Relaxed structures: Fm-3m Pt(111) on P-31m Ta2N(11-2-1)

15 cells of Pt(111) on 2 of Ta2N(11-2-1), with [2-31] along [2-1-13]; the film is strained by +3.8% and −2.1% in the plane and −1.0% along its normal. The learned potential PET-MAD placed the film on the substrate, for up to three pairs of terminations. DFT then relaxed up to 6 Å on each side of the interface, with the rest of the substrate held and the rest of the film rigid, and the same atoms of each slab alone.

The strained slab of Fm-3m Pt(111) alone (Pt90), relaxed in r2SCAN+rVV10:
90
Lattice="7.2185 0 0 -2.8547 14.152 0 0 0 25.6" pbc="T T F"
Pt 6.938 0.179 7.265
Pt 4.342 1.122 7.265
Pt 1.745 2.066 7.265
Pt 6.367 3.009 7.265
Pt 3.771 3.953 7.265
Pt 1.174 4.896 7.265
Pt 5.796 5.84 7.265
Pt 3.2 6.783 7.265
Pt 0.603 7.727 7.265
Pt 5.225 8.67 7.265
Pt 2.629 9.613 7.265
Pt 0.032 10.557 7.265
Pt 4.654 11.5 7.265
Pt 2.058 12.444 7.265
Pt -0.539 13.387 7.265
Pt 1.322 0.503 9.508
Pt 5.944 1.446 9.508
Pt 3.347 2.39 9.508
Pt 0.751 3.333 9.508
Pt 5.373 4.277 9.508
Pt 2.776 5.22 9.508
Pt 0.18 6.164 9.508
Pt 4.802 7.107 9.508
Pt 2.205 8.051 9.508
Pt -0.391 8.994 9.508
Pt 4.231 9.938 9.508
Pt 1.634 10.881 9.508
Pt -0.962 11.825 9.508
Pt 3.66 12.768 9.508
Pt 1.063 13.711 9.508
Pt 2.909 0.819 11.709
Pt 0.313 1.762 11.709
Pt 4.935 2.706 11.709
Pt 2.338 3.649 11.709
Pt -0.258 4.592 11.709
Pt 4.364 5.536 11.709
Pt 1.767 6.479 11.709
Pt -0.829 7.423 11.709
Pt 3.793 8.366 11.709
Pt 1.197 9.31 11.709
Pt -1.4 10.253 11.709
Pt 3.222 11.197 11.709
Pt 0.625 12.14 11.709
Pt -1.971 13.084 11.709
Pt 2.651 14.027 11.709
Pt 7.086 0.181 13.913
Pt 4.489 1.125 13.913
Pt 1.893 2.068 13.913
Pt 6.515 3.012 13.913
Pt 3.918 3.955 13.913
Pt 1.322 4.899 13.913
Pt 5.944 5.842 13.913
Pt 3.347 6.786 13.913
Pt 0.751 7.729 13.913
Pt 5.373 8.673 13.913
Pt 2.776 9.616 13.913
Pt 0.18 10.56 13.913
Pt 4.802 11.503 13.913
Pt 2.206 12.447 13.913
Pt -0.391 13.39 13.913
Pt 1.455 0.509 16.135
Pt 6.077 1.452 16.135
Pt 3.48 2.396 16.135
Pt 0.884 3.339 16.135
Pt 5.506 4.283 16.135
Pt 2.909 5.226 16.135
Pt 0.313 6.17 16.135
Pt 4.935 7.113 16.135
Pt 2.339 8.057 16.135
Pt -0.258 9 16.135
Pt 4.364 9.944 16.135
Pt 1.767 10.887 16.135
Pt -0.829 11.831 16.135
Pt 3.793 12.774 16.135
Pt 1.197 13.717 16.135
Pt 3.049 0.839 18.393
Pt 0.452 1.782 18.393
Pt 5.074 2.725 18.393
Pt 2.478 3.669 18.393
Pt -0.119 4.612 18.393
Pt 4.503 5.556 18.393
Pt 1.907 6.499 18.393
Pt -0.689 7.443 18.393
Pt 3.933 8.386 18.393
Pt 1.336 9.33 18.393
Pt -1.26 10.273 18.393
Pt 3.362 11.217 18.393
Pt 0.765 12.16 18.393
Pt -1.831 13.104 18.393
Pt 2.791 14.047 18.393

The interface (N30Pt90Ta60), relaxed in r2SCAN+rVV10:
180
Lattice="7.2185 0 0 -2.8547 14.152 0 0 0 38.4" pbc="T T F"
N 4.205 0.494 7.613
N 6.146 2.866 7.607
N 2.778 7.57 7.613
N 4.719 9.942 7.607
Ta 1.016 3.058 7.656
Ta 2.999 5.482 7.658
Ta -0.412 10.134 7.656
Ta 1.572 12.558 7.658
Ta 6.331 0.732 7.756
Ta 4.903 7.808 7.756
Ta 2.052 0.359 7.955
Ta 4.027 2.621 8.03
Ta 5.851 5.004 7.953
Ta 0.624 7.435 7.955
Ta 2.599 9.697 8.03
Ta 4.424 12.08 7.953
N 2.494 3.872 8.917
N 1.066 10.948 8.917
Ta 4.319 0.408 9.906
Ta 6.248 2.764 9.901
Ta 0.988 5.1 9.868
Ta 2.892 7.484 9.906
Ta 4.821 9.84 9.901
Ta -0.439 12.176 9.868
N 2.18 0.165 10.04
N 6.062 4.912 10.039
N 0.753 7.241 10.04
N 4.635 11.988 10.039
Ta 2.003 2.311 10.263
Ta 3.925 4.654 10.265
Ta -1.385 7.043 10.269
Ta 0.576 9.387 10.263
Ta 2.498 11.73 10.265
Ta -2.813 14.119 10.269
N 5.793 1.171 11.249
N 4.366 8.247 11.249
Ta 2.39 0.013 12.217
Ta 4.321 2.372 12.217
Ta 6.251 4.73 12.217
Ta 0.963 7.089 12.217
Ta 2.893 9.448 12.217
Ta 4.824 11.806 12.217
N 2.182 2.153 12.403
N 4.112 4.511 12.403
N 0.755 9.229 12.403
N 2.685 11.588 12.403
Ta 0.043 1.934 12.588
Ta 1.974 4.293 12.588
Ta 3.904 6.651 12.588
Ta -1.384 9.01 12.588
Ta 0.546 11.368 12.588
Ta 2.477 13.727 12.588
N 0.482 5.504 13.52
N -0.93 12.582 13.523
Ta -0.994 6.714 14.539
Ta -2.405 13.791 14.545
Ta 2.424 1.995 14.589
Ta 4.325 4.329 14.603
Ta 0.946 9.073 14.577
Ta 2.873 11.397 14.591
N 4.106 6.474 14.741
N -1.206 8.841 14.747
N 0.282 1.75 14.769
Ta 1.951 6.257 14.835
Ta -1.428 10.995 14.834
Ta 0.54 13.352 14.847
N 2.697 13.552 14.752
Ta 5.349 1.545 14.947
Ta 0.051 3.897 14.852
Ta 3.858 8.614 14.952
N 3.866 2.773 16.003
N 2.371 9.815 16.025
N 0.303 3.789 16.89
N 2.051 6.066 16.867
Ta 4.184 6.355 16.908
Ta -1.018 8.777 16.893
N -1.245 10.902 16.865
N 0.668 13.161 16.879
Ta 2.786 13.33 16.928
Ta 0.488 1.658 16.961
Ta 0.862 11.066 17.064
Ta 2.399 4.006 17.162
Ta -0.053 5.866 17.248
Ta 1.814 8.094 17.237
Ta 3.42 1.078 17.274
Ta 5.477 3.502 17.298
Ta 3.936 10.618 17.254
Ta -1.393 12.965 17.312
N 5.725 7.129 17.86
N 4.307 14.121 17.866
Pt 3.96 2.822 19.311
Pt 0.474 9.408 19.266
Pt 2.411 11.364 19.294
Pt 3.53 5.593 19.449
Pt 3.055 8.473 19.422
Pt 4.636 0.055 19.488
Pt 1.978 0.959 19.472
Pt 6.598 2.068 19.459
Pt 1.474 3.832 19.618
Pt 6.126 4.761 19.611
Pt 0.97 6.662 19.598
Pt 5.061 10.243 19.572
Pt -0.188 12.166 19.56
Pt 4.4 13.144 19.664
Pt 5.567 7.499 19.774
Pt 1.971 9.8 21.712
Pt 6.245 0.377 21.82
Pt 3.638 1.298 21.793
Pt 1.039 2.21 21.821
Pt 5.658 3.154 21.843
Pt 3.085 4.082 21.847
Pt 2.562 6.934 21.824
Pt -0.613 10.69 21.828
Pt 3.987 11.648 21.81
Pt 1.408 12.618 21.778
Pt -1.2 13.541 21.847
Pt 0.499 5.066 21.892
Pt 5.108 5.968 21.926
Pt -0.037 7.927 21.882
Pt 4.54 8.826 21.887
Pt 0.604 0.638 24.083
Pt 5.219 1.572 24.075
Pt 2.624 2.51 24.081
Pt 0.035 3.463 24.092
Pt 4.653 4.4 24.092
Pt 2.074 5.369 24.094
Pt -0.517 6.318 24.115
Pt 4.094 7.264 24.104
Pt 1.52 8.228 24.058
Pt -1.09 9.159 24.101
Pt 3.518 10.105 24.064
Pt 0.946 11.035 24.05
Pt -1.664 11.964 24.081
Pt 2.957 12.909 24.061
Pt 0.357 13.842 24.071
Pt 4.784 0.008 26.298
Pt 2.187 0.951 26.298
Pt 6.81 1.895 26.298
Pt 4.213 2.838 26.298
Pt 1.617 3.782 26.298
Pt 6.239 4.725 26.298
Pt 3.642 5.669 26.298
Pt 1.045 6.612 26.298
Pt 5.668 7.556 26.298
Pt 3.071 8.499 26.298
Pt 0.475 9.443 26.298
Pt 5.097 10.386 26.298
Pt 2.5 11.329 26.298
Pt -0.096 12.273 26.298
Pt 4.526 13.216 26.298
Pt 6.371 0.335 28.521
Pt 3.775 1.279 28.521
Pt 1.179 2.222 28.521
Pt 5.801 3.166 28.521
Pt 3.204 4.109 28.521
Pt 0.608 5.053 28.521
Pt 5.23 5.996 28.521
Pt 2.633 6.939 28.521
Pt 0.037 7.883 28.521
Pt 4.659 8.826 28.521
Pt 2.062 9.77 28.521
Pt -0.534 10.713 28.521
Pt 4.088 11.657 28.521
Pt 1.491 12.6 28.521
Pt -1.105 13.544 28.521
Pt 0.747 0.665 30.779
Pt 5.369 1.608 30.779
Pt 2.772 2.552 30.779
Pt 0.176 3.495 30.779
Pt 4.798 4.439 30.779
Pt 2.201 5.382 30.779
Pt -0.395 6.326 30.779
Pt 4.227 7.269 30.779
Pt 1.631 8.213 30.779
Pt -0.966 9.156 30.779
Pt 3.656 10.1 30.779
Pt 1.06 11.043 30.779
Pt -1.537 11.986 30.779
Pt 3.085 12.93 30.779
Pt 0.489 13.873 30.779
